Relaxed structures: Fm-3m Al(100) on P42/nmc ZrO2(001)

8 cells of Al(100) on 5 of ZrO2(001), with [010] along [120]; the film is strained by +1.1% and +1.1% in the plane and −1.0% along its normal. The learned potential PET-MAD placed the film on the substrate, for up to three pairs of terminations. DFT then relaxed up to 6 Å on each side of the interface, with the rest of the substrate held and the rest of the film rigid, and the same atoms of each slab alone.

The interface (Al48O70Zr35), relaxed in r2SCAN+rVV10:
153
Lattice="3.5958 7.1917 0 -7.1917 3.5958 0 0 0 43.2" pbc="T T F"
O -5.412 3.603 7.008
O -1.817 3.603 7.008
O 1.779 3.603 7.008
O -1.817 7.199 7.008
O 1.779 7.199 7.008
Zr -1.815 1.804 7.956
Zr -5.41 5.4 7.956
Zr -1.815 5.4 7.956
Zr 1.781 5.4 7.956
Zr -1.815 8.995 7.956
O -3.612 1.808 8.893
O -0.016 1.808 8.893
O -3.612 5.404 8.893
O -0.016 5.404 8.893
O -3.612 9 8.893
O -5.41 3.605 9.626
O -1.815 3.605 9.626
O 1.781 3.605 9.626
O -1.815 7.201 9.626
O 1.781 7.201 9.626
Zr -3.615 3.597 10.596
Zr -0.019 3.597 10.596
Zr -3.615 7.193 10.596
Zr -0.019 7.193 10.596
Zr 3.577 7.193 10.596
O -0.006 1.799 11.601
O -3.602 5.395 11.601
O -0.006 5.395 11.601
O -3.602 8.991 11.601
O -0.006 8.991 11.601
O -5.395 3.596 12.206
O -1.799 3.596 12.206
O 1.796 3.596 12.206
O -1.8 7.192 12.206
O 1.796 7.192 12.206
Zr -1.798 1.798 13.215
Zr -5.394 5.394 13.215
Zr -1.798 5.394 13.215
Zr 1.798 5.394 13.215
Zr -1.798 8.99 13.215
O -3.596 1.798 14.256
O 0 1.798 14.256
O -3.596 5.394 14.256
O 0 5.394 14.256
O -3.596 8.99 14.256
O -5.394 3.596 14.775
O -1.798 3.596 14.775
O 1.798 3.596 14.775
O -1.798 7.192 14.775
O 1.798 7.192 14.775
Zr 0 0 15.816
Zr -3.596 3.596 15.816
Zr 0 3.596 15.816
Zr -3.596 7.192 15.816
Zr 0 7.192 15.816
O -3.596 1.798 16.857
O 0 1.798 16.857
O -3.596 5.394 16.857
O 0 5.394 16.857
O -3.596 8.99 16.857
O -5.394 3.596 17.375
O -1.798 3.596 17.375
O 1.798 3.596 17.375
O -1.798 7.192 17.375
O 1.798 7.192 17.375
Zr -1.798 1.798 18.416
Zr -5.394 5.394 18.416
Zr -1.798 5.394 18.416
Zr 1.798 5.394 18.416
Zr -1.798 8.99 18.416
O 0.004 5.406 19.436
O -3.592 1.8 19.457
O -0.001 1.793 19.461
O -3.599 5.386 19.459
O -3.603 8.971 19.45
O -5.402 3.58 19.983
O -1.788 3.591 20.009
O 1.788 3.576 19.985
O -1.804 7.191 19.952
O 1.797 7.2 20.007
Zr -0.002 0.009 21.011
Zr 0.022 3.523 21.03
Zr -3.597 3.567 21.025
Zr -3.597 7.191 21.015
Zr -0.019 7.184 21.012
O -0.032 5.346 22.006
O -3.617 9.017 22.035
O -0.006 1.756 22.078
O -3.604 5.379 22.059
O -0.052 8.972 22.054
O -1.826 7.174 22.488
O -1.891 3.521 22.647
O -5.384 3.614 22.599
O -5.381 7.182 22.608
O 1.745 7.151 22.689
Zr -1.77 5.369 23.392
Zr -1.863 9.012 23.508
Zr -5.416 5.4 23.636
Zr -1.859 1.72 23.733
Zr 1.802 5.358 23.654
O 0.003 2.403 24.53
O -3.516 8.309 24.498
O -0.126 5.426 24.575
O -0.276 8.4 24.597
O -3.257 5.664 24.808
Al -3.834 7.224 25.91
Al 0.819 2.824 26.156
Al -5.534 3.729 26.241
Al 2.526 6.77 26.24
Al -2.912 4.591 26.31
Al 0.049 5.587 26.355
Al -0.752 8.337 26.354
Al -1.858 2.163 26.556
Al -1.933 6.505 28.043
Al -2.818 9.141 28.097
Al 1.795 4.667 28.175
Al -4.585 5.62 28.216
Al -0.025 1.111 28.285
Al -3.723 2.94 28.332
Al -0.93 3.894 28.274
Al 0.86 7.366 28.325
Al 0.815 2.934 30.225
Al -5.481 3.809 30.24
Al -2.764 4.723 30.219
Al -0.065 5.621 30.21
Al 2.646 6.48 30.238
Al -3.659 7.386 30.193
Al -1.001 8.3 30.172
Al -1.871 2.014 30.267
Al -0.083 1.11 32.292
Al -3.679 2.908 32.292
Al -0.982 3.807 32.292
Al 1.715 4.706 32.292
Al -4.578 5.605 32.292
Al -1.881 6.504 32.292
Al 0.816 7.403 32.292
Al -2.78 9.201 32.292
Al -1.883 2.008 34.289
Al 0.813 2.907 34.289
Al -5.479 3.806 34.289
Al -2.782 4.705 34.289
Al -0.085 5.604 34.289
Al 2.611 6.503 34.289
Al -3.681 7.402 34.289
Al -0.984 8.301 34.289
Al -0.085 1.108 36.301
Al -3.681 2.906 36.301
Al -0.984 3.805 36.301
Al 1.713 4.704 36.301
Al -4.58 5.603 36.301
Al -1.883 6.502 36.301
Al 0.814 7.401 36.301
Al -2.782 9.199 36.301

The strained slab of Fm-3m Al(100) alone (Al48), relaxed in r2SCAN+rVV10:
48
Lattice="3.5958 7.1917 0 -7.1917 3.5958 0 0 0 23.04" pbc="T T F"
Al -1.877 1.982 6.439
Al 0.82 2.881 6.439
Al -5.472 3.78 6.439
Al -2.776 4.679 6.439
Al -0.079 5.578 6.439
Al 2.618 6.477 6.439
Al -3.674 7.376 6.439
Al -0.977 8.275 6.439
Al -0.079 1.083 8.44
Al -3.674 2.881 8.44
Al -0.978 3.78 8.44
Al 1.719 4.679 8.44
Al -4.573 5.578 8.44
Al -1.877 6.477 8.44
Al 0.82 7.376 8.44
Al -2.775 9.174 8.44
Al -1.876 1.983 10.431
Al 0.821 2.881 10.431
Al -5.472 3.78 10.431
Al -2.775 4.679 10.431
Al -0.078 5.578 10.431
Al 2.619 6.477 10.431
Al -3.674 7.376 10.431
Al -0.977 8.275 10.431
Al -0.078 1.084 12.521
Al -3.674 2.882 12.521
Al -0.977 3.781 12.521
Al 1.72 4.68 12.521
Al -4.573 5.579 12.521
Al -1.876 6.478 12.521
Al 0.821 7.377 12.521
Al -2.775 9.175 12.521
Al -1.878 1.982 14.518
Al 0.818 2.881 14.518
Al -5.474 3.779 14.518
Al -2.777 4.678 14.518
Al -0.08 5.577 14.518
Al 2.616 6.476 14.518
Al -3.676 7.375 14.518
Al -0.979 8.274 14.518
Al -0.08 1.082 16.531
Al -3.676 2.88 16.531
Al -0.979 3.779 16.531
Al 1.718 4.678 16.531
Al -4.575 5.577 16.531
Al -1.878 6.476 16.531
Al 0.819 7.374 16.531
Al -2.777 9.172 16.531
